Relaxed surfaces of Ta8B11 (Imm2)

Miller indices refer to the conventional cell with roughly a = 3.3 Å, b = 6.3 Å, c = 19.4 Å. A slab's termination, or an adsorbate's site, needn't be the most stable one. Unless it was free, the lattice is the bulk crystal's, which may come from another functional.

A (123) slab (55 B and 40 Ta atoms), relaxed in r2SCAN with the first 30 atoms held:
95
Lattice="9.0247 0 0 -0.985 10.2531 0 0 0 24.5234" pbc="T T F"
Ta 0.985 8.023 10.43
Ta 5.497 8.028 10.432
B 7.658 1.46 10.525
B 3.232 8.742 10.671
B 7.763 8.736 10.689
B 3.146 4.841 11.706
B 7.658 4.889 11.723
B 4.226 1.907 11.875
B 8.739 1.907 11.875
Ta 0.894 5.567 11.965
Ta 5.397 5.57 11.956
B -0.191 9.267 12.059
B 4.322 9.293 12.067
Ta 1.97 2.71 12.156
Ta 6.482 2.757 12.172
Ta 2.047 10.134 12.34
Ta 6.597 10.121 12.378
B -0.287 3.578 12.458
B 4.227 3.577 12.46
Ta 3.146 7.285 12.56
Ta 7.658 7.279 12.558
B 5.307 0.717 12.653
B 0.88 7.999 12.799
B 5.411 7.993 12.817
B 0.794 4.097 13.834
B 5.307 4.146 13.851
B 1.875 1.163 14.003
B 6.387 1.163 14.003
Ta 3.046 4.827 14.084
Ta 7.567 4.823 14.093
B 3.273 6.439 7.486
B 7.781 6.4 7.512
B 4.234 3.406 7.641
B -0.223 3.348 7.651
B 4.322 5.062 7.734
Ta 1.04 7.018 7.732
B 5.484 0.371 7.842
Ta 5.563 6.996 7.753
B 0.94 0.474 7.891
B -0.159 5.048 7.851
Ta 2.091 4.274 7.975
Ta 6.582 4.255 7.992
B 0.977 2.175 8.14
Ta 7.725 1.3 8.193
Ta 3.282 1.382 8.182
B 5.594 9.383 8.159
Ta 3.327 8.748 8.332
Ta 7.829 8.769 8.343
B 1.089 9.469 8.344
B 0.967 5.633 9.605
B 5.485 5.62 9.622
B 2.037 2.639 9.702
B 6.575 2.656 9.761
Ta 3.237 6.298 9.834
Ta 7.742 6.309 9.839
B 2.162 9.995 9.908
Ta -0.206 3.495 10.045
Ta 4.311 3.452 10.014
B 6.692 10.016 9.984
Ta 5.382 0.622 10.221
Ta 0.914 0.612 10.266
B 2.055 4.311 10.294
B 6.568 4.332 10.317
Ta 8.631 2.008 14.247
B 1.982 8.544 14.188
B 6.498 8.512 14.198
Ta 4.126 2.023 14.27
Ta -0.289 9.358 14.446
B 1.869 2.839 14.582
B 6.389 2.85 14.58
Ta 5.311 6.517 14.644
Ta 4.243 9.382 14.578
Ta 0.804 6.539 14.672
B 1.977 10.235 14.774
B 3.069 7.245 14.931
B 7.563 7.221 14.89
B 3.994 0.488 16.172
B 7.468 3.376 16.189
Ta 0.713 4.095 16.18
Ta 5.223 4.094 16.185
Ta 1.767 1.263 16.34
Ta 6.307 1.275 16.282
B 2.949 3.405 16.267
B 4.155 7.713 16.373
Ta 1.859 8.616 16.491
Ta 6.453 8.575 16.475
B 8.513 0.437 16.637
B -0.342 7.8 16.595
B 4.083 2.111 16.651
B 8.579 2.127 16.667
Ta 7.465 5.833 16.75
Ta 2.971 5.837 16.773
B -0.322 9.489 16.875
B 0.727 6.437 17.01
B 5.255 6.475 16.979

A (001) slab (22 B and 16 Ta atoms), relaxed in r2SCAN with the first 19 atoms held:
38
Lattice="3.2575 0 0 0 6.2451 0 0 0 32.4469" pbc="T T F"
B 1.629 1.561 11.833
B 1.629 4.684 11.833
Ta 0 0 12.684
Ta 0 3.123 12.733
B 1.629 1.563 13.603
B 1.629 4.682 13.603
B 1.629 0 14.547
B 1.629 3.123 14.598
Ta 0 1.554 15.317
Ta 0 4.691 15.317
Ta 1.629 0 17.135
Ta 1.629 3.123 17.13
B 0 1.575 17.889
B 0 4.67 17.889
B 0 3.123 18.842
B 0 0 18.869
Ta 1.629 1.589 19.753
Ta 1.629 4.657 19.753
B 0 0 20.646
Ta 0 0 7.459
Ta 0 3.123 7.508
B 1.629 1.557 8.212
B 1.629 4.688 8.212
B 1.629 0 9.093
B 1.629 3.123 9.17
Ta 0 1.539 10.068
Ta 0 4.706 10.068
B 1.629 3.123 10.975
B 0 1.553 21.504
B 0 4.693 21.504
Ta 1.629 3.123 22.348
Ta 1.629 0 22.418
B 0 1.555 23.314
B 0 4.69 23.314
B 0 3.123 24.164
B 0 0 24.292
Ta 1.629 1.6 24.966
Ta 1.629 4.645 24.966

A (120) slab (110 B and 80 Ta atoms), relaxed in r2SCAN:
190
Lattice="9.0247 0 0 0 19.3591 0 0 0 25.0831" pbc="T T F"
B 5.615 14.165 7.429
B 3.421 1.641 7.493
B 7.964 3.465 7.519
B 3.517 7.229 7.51
B 8.04 7.289 7.514
Ta 1.306 7.927 7.548
Ta 5.819 7.916 7.54
B 1.294 10.334 7.535
B 5.806 10.349 7.54
B 1.189 14.068 7.532
B 1.138 15.742 7.529
B 5.694 15.802 7.502
B 7.99 1.774 7.558
Ta 5.761 2.572 7.644
Ta 3.592 9.671 7.572
Ta 8.082 9.697 7.564
Ta 3.496 14.979 7.614
Ta 1.238 2.568 7.682
Ta 7.956 14.819 7.673
B 4.535 0.519 8.088
B 0.053 0.648 8.346
B 0.099 4.464 8.306
B 2.277 16.883 8.307
B 6.807 16.863 8.333
B 4.615 6.123 8.35
B 0.099 6.194 8.423
B 2.366 13.149 8.429
B 6.912 11.343 8.536
B 2.381 11.394 8.483
Ta 6.793 0.045 8.573
B 4.647 4.42 8.587
Ta 6.855 5.294 8.589
Ta 4.664 12.302 8.575
Ta 0.027 17.494 8.568
Ta 4.552 17.51 8.582
Ta 2.309 19.348 8.586
Ta 2.339 5.322 8.653
Ta 0.133 12.243 8.654
B 1.16 1.696 9.713
Ta 3.421 2.656 9.663
B 5.693 3.533 9.743
B 1.172 7.129 9.743
B 5.707 7.177 9.747
B 3.398 14.053 9.702
B 3.407 15.811 9.733
B 7.913 15.83 9.733
B 5.703 1.767 9.767
Ta 7.965 2.632 9.792
Ta 3.45 7.882 9.768
Ta 7.967 7.896 9.771
Ta 1.201 9.675 9.784
Ta 5.707 9.672 9.78
B 3.465 10.441 9.76
B 7.952 10.411 9.767
B 7.941 14.062 9.76
Ta 5.667 14.912 9.768
Ta 1.169 14.952 9.782
Ta 4.493 0.019 10.785
Ta 9.004 -0.001 10.804
B 2.245 0.776 10.787
B 6.767 0.768 10.824
B 2.27 4.406 10.838
B 6.798 4.417 10.829
Ta 0.016 5.261 10.828
Ta 4.534 5.302 10.836
B 2.271 6.167 10.846
B 6.781 6.171 10.835
B 4.529 11.398 10.849
Ta 6.757 12.295 10.823
B 4.487 16.78 10.81
B 9.003 16.821 10.805
Ta 2.234 17.531 10.791
Ta 6.737 17.541 10.783
B 0.011 11.401 10.892
Ta 2.288 12.299 10.869
B 0.016 13.176 10.871
B 3.337 1.744 11.96
B 7.848 1.705 11.97
Ta 1.074 2.629 11.955
Ta 5.629 2.637 11.988
B 3.346 3.522 11.953
B 7.862 7.107 12.015
B 3.355 7.159 12.02
Ta 1.1 7.869 12.022
Ta 5.62 7.88 12.035
Ta 3.357 9.683 12.023
Ta 7.864 9.682 12.037
B 1.102 10.433 12.034
B 5.597 10.451 12.015
B 1.078 14.062 12.002
B 5.59 14.071 12
Ta 3.34 14.912 11.985
Ta 7.843 14.958 11.986
B 1.076 15.824 11.986
B 5.586 15.831 11.978
Ta 2.146 0.003 13.046
B 8.908 0.754 13.049
Ta 4.39 17.559 13.048
Ta 6.653 0.004 13.06
B 4.413 0.772 13.068
B 4.419 4.391 13.083
B 8.932 4.382 13.081
Ta 6.67 5.233 13.098
Ta 2.167 5.279 13.097
B 8.933 6.145 13.097
B 4.424 6.152 13.105
B 2.162 11.385 13.113
B 6.672 11.423 13.123
Ta 4.381 12.317 13.095
Ta 8.936 12.309 13.128
B 6.664 13.202 13.13
B 2.147 16.786 13.069
B 6.655 16.839 13.063
Ta 8.91 17.548 13.061
B 0.974 1.721 14.191
B 5.481 1.718 14.234
Ta 7.722 2.62 14.215
B 0.969 3.496 14.212
B 7.74 14.085 14.245
Ta 5.476 14.982 14.247
B 7.739 15.846 14.237
B 3.228 15.851 14.248
Ta 3.253 2.615 14.26
B 1.006 7.141 14.278
B 5.523 7.1 14.273
Ta 3.272 7.861 14.3
Ta 7.776 7.851 14.292
Ta 1.006 9.679 14.279
Ta 5.516 9.699 14.298
B 3.243 10.447 14.259
B 7.765 10.455 14.297
B 3.212 14.097 14.254
Ta 0.969 14.941 14.255
B 2.057 0.731 15.316
B 6.545 0.762 15.323
B 2.069 4.382 15.323
Ta 4.343 5.232 15.315
Ta 8.841 5.272 15.301
B 2.096 6.15 15.35
B 4.306 11.447 15.316
Ta 2.044 12.312 15.291
B 4.317 13.213 15.34
B 8.837 16.808 15.34
B 4.302 16.856 15.336
Ta 2.042 17.575 15.312
Ta 6.56 17.562 15.315
Ta 4.303 19.351 15.303
Ta 8.808 19.355 15.299
B 6.612 4.373 15.381
B 6.602 6.131 15.35
B 8.849 11.376 15.37
Ta 6.589 12.335 15.42
Ta 0.852 2.564 16.429
Ta 7.67 15.002 16.43
B 3.098 1.663 16.547
Ta 5.345 2.623 16.508
Ta 0.958 7.814 16.515
Ta 5.457 7.83 16.501
Ta 3.217 9.724 16.51
Ta 7.701 9.668 16.497
B 5.363 14.099 16.496
Ta 3.155 14.974 16.494
B 7.628 1.715 16.6
B 7.644 3.469 16.654
B 3.202 7.183 16.75
B 0.932 10.328 16.738
B 5.395 15.802 16.733
B 0.886 15.874 16.66
B 7.732 7.203 16.776
B 0.886 14.143 16.777
B 5.475 10.198 16.995
Ta 2.054 5.139 17.41
Ta 8.771 12.248 17.401
Ta 4.249 12.252 17.439
Ta 1.928 0.017 17.519
B 4.204 0.67 17.543
B 8.715 0.654 17.548
Ta 6.513 5.3 17.469
B 2.02 11.454 17.525
Ta 4.191 17.595 17.543
Ta 8.704 17.606 17.536
Ta 6.418 19.351 17.511
B 8.82 4.388 17.551
B 4.315 6.123 17.581
B 8.872 6.062 17.554
B 6.589 11.321 17.59
B 2.046 13.145 17.564
B 6.492 16.908 17.573
B 1.97 16.968 17.569
B 4.395 4.486 17.654

A (107) slab (55 B and 40 Ta atoms), relaxed in r2SCAN with the first 30 atoms held:
95
Lattice="6.2451 0 0 -3.1225 14.9559 0 0 0 24.1851" pbc="T T F"
B 1.561 4.134 10.317
B 4.684 4.134 10.317
B 0 8.407 10.317
B 3.123 8.374 10.278
B 0 14.879 10.39
B 3.123 14.896 10.41
B 1.559 5.28 11.667
B 4.686 5.28 11.667
B 0 1.09 11.765
B -1.548 11.779 11.771
B 1.548 11.779 11.771
Ta -1.568 7.631 11.92
Ta 1.568 7.631 11.92
Ta 3.123 3.444 12.02
Ta 0 3.476 12.058
Ta -1.534 14.227 12.138
Ta 1.534 14.227 12.138
Ta 0 10.046 12.247
Ta 3.123 10.049 12.251
B 1.561 1.651 12.425
B 4.684 1.651 12.425
B 0 5.924 12.425
B 3.123 5.891 12.386
B 0 12.396 12.498
B 3.123 12.413 12.519
B 1.559 2.797 13.775
B 4.686 2.797 13.775
B -1.548 9.295 13.88
B 1.548 9.295 13.88
B 3.123 13.563 13.873
B -1.56 10.149 7.462
B 1.56 10.149 7.462
B 0 5.955 7.612
B 1.567 1.838 7.661
B 4.678 1.838 7.661
B 3.123 2.492 7.692
B 3.123 10.789 7.84
Ta -1.565 12.552 7.755
Ta 1.565 12.552 7.755
Ta 0 8.389 7.925
Ta 3.123 8.416 7.917
B 0 10.819 7.856
Ta 3.123 0.107 8.038
Ta 0 0.064 8.066
B 0 2.438 8.118
Ta 1.522 4.22 8.055
Ta 4.723 4.22 8.055
B 1.49 6.602 8.155
B 4.756 6.602 8.155
B -1.555 7.751 9.56
B 1.555 7.751 9.56
B -1.547 14.265 9.649
B 1.547 14.265 9.649
B 0 3.543 9.685
Ta 3.123 5.929 9.846
Ta -1.58 10.098 9.802
Ta 1.58 10.098 9.802
Ta 0 5.975 10.002
Ta 1.546 1.741 10.082
Ta 4.699 1.741 10.082
Ta 0 12.524 10.115
Ta 3.123 12.538 10.133
Ta 1.564 5.145 14.046
Ta 4.681 5.145 14.046
Ta 3.123 0.938 14.116
Ta 0 0.983 14.143
Ta -1.539 11.755 14.221
Ta 1.539 11.755 14.221
Ta 0 7.592 14.357
Ta 3.123 7.595 14.357
B 3.123 3.399 14.519
B 0 3.437 14.569
B 0 9.928 14.57
B 3.123 9.955 14.587
B -1.547 14.126 14.554
B 1.547 14.126 14.554
B 1.566 0.256 16.128
B 4.679 0.256 16.128
Ta 1.568 2.622 16.138
Ta 4.677 2.622 16.138
Ta 0 13.346 16.185
Ta 3.123 13.437 16.182
Ta -1.592 9.351 16.261
Ta 1.592 9.351 16.261
B 3.123 11.113 16.275
Ta 0 5.177 16.404
Ta 3.123 5.175 16.383
B 1.552 6.925 16.382
B 4.693 6.925 16.382
B 3.123 0.899 16.518
B 0 0.935 16.553
B -1.61 11.738 16.618
B 1.61 11.738 16.618
B 0 7.591 16.706
B 3.123 7.598 16.686
